Relaxed structures: amorphous Co76B19Ni5

A learned potential made each cell by melting and quenching, and DFT then relaxed it at 0 K.

A cell of the glass, with its volume free (B19Co75Ni5), relaxed in r2SCAN:
99
Lattice="9.9072 0 0 0 9.9072 0 0 0 9.9072" pbc="T T T"
B 2.073 2.056 0.134
Co 5.261 5.378 0.087
Ni 8.865 7.168 0.093
Co 2.469 7.768 0.099
Ni 5.313 1.657 0.214
Co 3.545 3.596 0.172
Co 7.611 5.023 0.334
Co 2.172 0.115 0.44
Co 9.861 1.652 0.376
Co 6.434 7.734 0.353
B 8.258 9.044 0.519
B 0.762 6.816 0.855
B 9.216 3.624 1.017
Co 7.546 2.404 1.158
Co 6.614 0.014 1.365
Co 1.414 3.408 1.415
Co 0.304 8.815 1.413
Co 4.329 7.335 1.541
Co 2.296 5.827 1.662
Co 3.337 1.863 1.765
Ni 5.465 3.555 1.783
B 4.37 5.317 1.85
B 8.33 6.118 1.871
Co 4.495 0 2.196
Co 6.309 6.042 2.214
Co 0.021 5.072 2.29
Co 7.959 7.981 2.305
Co 8.658 0.428 2.392
Co 1.222 0.972 2.393
B 5.911 8.158 2.428
Co 2.475 8.499 2.41
Co 9.453 2.623 2.828
Co 3.293 3.982 2.817
Co 7.7 4.163 2.845
Co 0.512 7.202 3.076
Co 6.632 1.864 3.239
Co 3.998 6.202 3.744
B 0.931 9.184 3.655
Co 4.442 2.154 3.809
Co 6.678 9.33 3.885
Co 5.708 4.493 4.012
Co 8.432 6.219 3.955
Co 4.425 8.568 4.029
Co 2.755 0.466 4.12
Co 1.774 2.729 4.103
Co 1.706 5.321 4.068
B 8.05 0.72 4.315
Co 6.235 6.971 4.388
Co 0.053 1.013 4.543
Co 8.967 8.601 4.464
Co 9.579 4.246 4.564
Ni 2.254 7.62 4.714
Co 8.007 2.532 5.138
Co 3.611 4.177 5.122
Co 5.752 0.911 5.407
B 4.093 7.356 5.609
B 0.144 2.573 5.697
Co 7.455 4.965 5.743
Co 1.061 9.321 5.745
Co 0.269 6.261 5.907
Co 5.672 3.249 5.955
Co 3.75 1.974 6.092
Co 7.771 7.288 6.118
Co 7.84 0.008 6.236
Co 1.57 3.907 6.2
Co 5.155 5.736 6.184
Co 3.546 9.508 6.163
Co 5.775 8.469 6.308
Co 1.653 1.468 6.601
Ni 2.682 5.937 6.564
B 1.821 7.732 6.703
Co 9.202 3.9 6.995
Co 9.557 8.349 7.102
Co 7.173 2.141 7.317
Co 9.418 1.377 7.55
Co 3.768 3.876 7.577
B 0.952 5.119 7.742
Co 3.84 7.643 7.682
Co 5.503 0.528 7.801
Co 8.617 5.952 7.938
Co 6.384 4.289 7.999
Co 2.094 9.256 8.021
B 4.517 5.688 8.132
Co 6.363 6.635 8.118
B 5.23 2.592 8.302
Co 7.581 8.692 8.32
Co 0.938 7.006 8.429
B 5.571 8.461 8.421
Co 3.404 1.539 8.525
Co 1.373 3.22 8.541
B 1.31 1.133 8.691
Co 8.478 3.224 9.017
Co 2.725 5.537 9.068
Co 9.864 9.437 9.117
Co 7.71 0.868 9.275
B 4.563 7.18 9.444
Co 4.348 9.318 9.729
B 6.211 3.412 9.763
Co 0.319 5.046 9.751

A cell of the glass, with its volume free (B19Co77Ni5), relaxed in r2SCAN:
101
Lattice="9.9772 0 0 0 9.9772 0 0 0 9.9772" pbc="T T T"
Co 9.88 8.745 0.088
Co 6.658 9.67 0.146
Co 2.293 4.602 0.197
Co 7.391 5.578 0.155
B 1.567 7.594 0.183
B 3.677 3.004 0.414
Co 5.659 3.739 0.368
Ni 4.798 6.163 0.512
Co 0.626 0.924 0.677
Co 7.071 1.891 0.729
B 0.502 3.746 0.818
Co 0.181 6.227 1.011
Co 2.204 9.196 1.214
Co 8.009 7.896 1.357
Co 4.391 9.934 1.368
Co 5.678 8.024 1.528
Co 2.155 2.463 1.627
Co 2.66 6.751 1.66
Co 8.659 4.417 1.76
Co 8.629 0.283 1.944
Co 4.769 2.168 1.983
Co 3.973 4.519 1.981
Co 9.723 2.48 2.345
Co 6.408 5.293 2.25
Co 0.342 8.262 2.39
Co 6.322 0.223 2.546
Co 1.394 4.505 2.54
B 2.995 0.903 2.617
Ni 7.248 2.601 2.862
Co 1.132 0.435 3.082
B 5.549 3.658 3.086
Co 8.564 6.444 3.075
Co 4.699 6.73 3.081
Ni 3.396 8.853 3.324
B 4.517 0.692 3.418
B 3.021 5.484 3.461
Co 1.245 6.569 3.627
Co 6.859 8.151 3.6
Co 3.284 3.113 3.683
B 9.312 1.093 3.786
B 6.456 6.172 4.109
Co 1.166 2.603 4.212
Co 9.673 4.718 4.226
Ni 9.059 9.149 4.216
Ni 7.213 4.371 4.414
Co 7.371 0.873 4.481
Co 5.316 2.269 4.59
Co 4.746 4.828 4.581
B 9.737 7.35 4.661
Co 2.987 0.857 4.814
Co 8.872 2.652 4.931
Co 3.265 7.01 4.899
Co 1.498 8.608 4.867
Co 5.257 9.682 4.962
Co 2.033 4.796 5.114
Co 7.981 6.64 5.425
Co 0.676 0.765 5.544
Co 5.493 7.324 5.458
Co 7.356 8.868 5.912
Co 3.078 2.974 6.014
Co 0.299 6.006 6.141
B 6.495 0.707 6.314
Co 6.922 2.741 6.364
Co 8.605 0.78 6.478
B 5.005 3.564 6.523
Co 8.651 4.407 6.503
Co 6.312 5.264 6.489
Co 3.516 9.102 6.458
Co 9.698 8.349 6.577
Co 0.628 2.942 6.676
Co 3.743 5.275 6.757
B 1.48 9.352 6.788
Co 2.148 7.207 6.911
Co 4.789 1.485 6.97
B 6.705 7.444 7.163
Co 2.333 1.195 7.34
B 8.821 2.564 7.622
Co 4.592 7.238 7.602
Co 1.734 4.787 7.718
Co 5.759 9.334 7.73
Co 8.241 6.309 7.814
B 3.893 0.095 8.211
B 5.745 2.901 8.167
Co 0.112 0.678 8.277
Co 8.177 8.855 8.328
Co 7.28 1.347 8.355
Co 3.7 3.269 8.392
Co 7.467 3.886 8.518
Co 5.34 5.093 8.505
Co 0.469 6.928 8.53
Co 2.044 8.961 8.663
Co 1.325 2.749 9.033
Co 9.66 4.725 9.115
Co 2.887 6.513 9.056
Co 6.443 7.435 9.211
Co 5.087 1.391 9.463
B 8.674 7.126 9.566
Co 4.266 8.529 9.588
Co 2.83 1.075 9.718
B 8.596 0.417 9.775
Co 9.04 2.508 9.796

A cell of the glass, with its volume free (B19Co75Ni5), relaxed in r2SCAN:
99
Lattice="9.913 0 0 0 9.913 0 0 0 9.913" pbc="T T T"
Co 3.714 3.828 0.015
Co 1.347 4.146 0.015
B 6.969 0.813 0.06
Co 4.286 7.859 0.092
B 0.177 5.873 0.187
B 0.481 0.22 0.265
Co 2.492 1.667 0.321
Co 8.845 4.152 0.298
Co 2.284 6.322 0.603
B 7.746 2.374 0.655
Co 6.339 3.962 0.706
Ni 2.266 9.201 0.781
Ni 4.684 0.108 0.866
Co 7.699 6.078 0.927
B 4.359 2.31 1.17
Co 4.698 5.764 1.255
Co 8.337 8.283 1.421
Co 8.534 0.697 1.488
B 0.392 3.211 1.614
B 0.332 9.189 1.661
B 6.698 9.628 1.669
Co 6.192 1.776 1.875
Co 6.06 7.556 1.97
Co 2.385 3.299 2.088
Co 0.281 5.121 2.081
Co 0.81 1.303 2.169
Co 0.947 7.392 2.321
Co 3.67 7.874 2.348
Co 8.43 2.996 2.459
Co 3.465 1.2 2.593
Co 4.712 3.732 2.594
Co 2.681 5.515 2.813
Co 6.673 5.169 2.87
Co 8.566 6.612 3.135
Co 1.917 9.391 3.222
Co 5.276 9.564 3.15
B 6.615 3.1 3.422
Co 9.351 9.269 3.462
Co 7.347 0.969 3.715
Co 0.808 3.54 3.902
Co 7.113 8.386 3.952
Co 4.634 5.909 4.063
Co 2.015 1.596 4.341
Co 9.443 1.627 4.342
Co 5.073 1.911 4.29
Co 0.67 5.867 4.314
B 0.76 7.934 4.265
Co 8.262 4.232 4.45
Co 2.738 7.492 4.43
Co 3.268 3.579 4.506
Co 3.648 9.811 4.726
Co 5.819 4.078 5.039
B 2.69 5.491 4.962
Co 7.046 6.226 5.055
Co 8.954 7.614 5.256
Co 5.061 7.886 5.301
Co 6.057 0.109 5.481
Co 0.907 9.594 5.501
Co 8.28 9.724 5.716
B 9.61 3.68 5.8
Co 1.203 7.175 6.207
Co 3.338 1.722 6.301
Co 0.797 2.052 6.323
Co 8.142 2.151 6.254
Co 1.531 4.505 6.269
Co 9.266 5.68 6.371
Co 3.326 6.555 6.618
Co 2.83 8.975 6.635
B 4.565 0.172 6.734
Co 3.862 4.149 6.719
Co 5.693 2.315 6.796
Co 7.424 4.373 6.845
Co 5.557 5.932 6.773
B 9.614 0.383 7.002
Co 7.162 7.885 7.098
Ni 9.563 8.308 7.492
Co 6.469 0.316 7.801
Co 4.883 8.204 7.754
B 9.435 1.804 7.934
Co 9.758 3.803 7.943
Co 2.104 2.635 8.134
B 4.094 2.619 8.059
B 2.423 4.581 8.187
Ni 1.22 0.31 8.316
Co 1.132 6.025 8.253
Co 5.576 4.141 8.373
Co 3.699 0.392 8.518
Co 7.611 2.54 8.62
Co 8.71 6.115 8.602
Ni 2.379 7.973 8.599
Co 3.903 5.902 8.755
B 7.435 4.663 8.919
Co 8.651 0.105 8.958
B 8.197 7.948 9.028
Co 6.208 6.437 9.054
Co 5.377 1.955 9.404
Co 6.518 8.756 9.665
Co 9.901 2.093 9.838
Co 0.25 7.905 9.829

A cell of the glass, with its volume free (B19Co77Ni5), relaxed in r2SCAN:
101
Lattice="9.9804 0 0 0 9.9804 0 0 0 9.9804" pbc="T T T"
Co 4.921 0.571 0.309
Co 1.552 7.465 0.378
Co 9.108 8.228 0.394
B 7.184 4.069 0.721
B 2.017 3.289 0.836
Co 7.429 6.11 0.818
Co 1.094 9.804 1.032
Co 0.236 2.178 1.136
Co 5.232 5.074 1.191
Co 5.401 7.819 1.275
Ni 3.31 8.922 1.278
Co 7.153 0.194 1.354
Co 5.568 2.632 1.393
Co 1.412 5.204 1.49
Co 2.909 1.501 1.609
Co 9.216 4.28 1.59
Co 3.316 6.506 1.721
Co 3.427 3.866 2.141
Co 9.811 6.891 2.133
Co 5.04 0.07 2.534
Co 8.345 1.915 2.499
Co 7.631 7.973 2.492
Co 9.27 9.533 2.606
Co 7.237 4.043 2.696
Co 1.648 8.11 2.842
B 6.363 1.765 3.012
Co 1.268 3.339 3.024
Co 1.013 0.983 3.139
Co 6.026 6.246 3.05
B 4.194 5.456 3.189
B 0.288 5.135 3.322
B 5.878 8.423 3.334
Co 5.26 3.834 3.615
Co 8.366 5.987 3.638
Co 4.033 7.663 3.558
Co 3.014 9.878 3.646
B 2.699 2.021 3.669
Co 2.277 5.653 3.747
Ni 6.958 0.063 3.943
Co 4.686 1.715 4.122
Co 9.133 3.599 4.184
Co 9.11 1.048 4.528
Co 0.327 6.909 4.554
Co 3.082 3.657 4.788
Co 0.981 9.295 4.786
Co 7.071 2.466 4.866
Co 6.895 4.877 4.964
Co 6.51 7.453 5.002
Co 4.559 5.763 5.149
Co 8.667 8.673 5.054
Co 4.856 9.259 5.166
Co 1.03 2.31 5.253
Co 2.51 7.333 5.397
Co 0.92 4.771 5.592
Co 3.019 1.171 5.662
Co 5.139 3.602 5.989
Co 8.455 6.561 6.076
B 8.758 2.169 6.236
B 2.81 5.34 6.174
Co 7.548 0.43 6.316
Co 5.348 1.33 6.343
Ni 8.547 4.22 6.447
Ni 0.123 0.479 6.719
Co 0.481 7.942 6.726
Co 2.67 9.184 6.761
Co 4.443 7.379 6.851
Co 6.42 5.606 7.072
Co 2.732 3.147 7.197
Co 6.545 8.285 7.227
B 4.768 9.526 7.157
B 1.805 1.312 7.319
Co 6.958 2.697 7.448
Co 0.234 2.834 7.441
Co 4.165 5.072 7.63
Co 0.142 5.651 7.637
B 4.722 2.945 7.838
B 2.019 4.943 7.764
B 8.584 1.394 7.973
Co 8.707 9.011 7.979
Co 3.754 1.053 8.118
Co 2.357 6.983 8.05
Co 6.461 0.41 8.445
Co 8.053 6.747 8.45
Co 1.332 9.309 8.648
B 0.244 7.529 8.702
Co 8.41 4.339 8.912
Co 4.299 8.745 8.938
Co 5.974 4.199 9.112
Co 5.485 6.587 9.082
B 5.585 2.135 9.169
B 9.487 2.463 9.221
Co 1.63 1.721 9.292
Co 0.932 4.032 9.347
Co 3.748 2.95 9.709
Co 3.101 5.223 9.738
Co 6.919 8.48 9.713
B 2.92 0.256 9.833
Co 9.116 0.486 9.79
Ni 7.542 2.263 9.896
B 3.599 7.186 9.855
Co 9.759 5.96 9.953
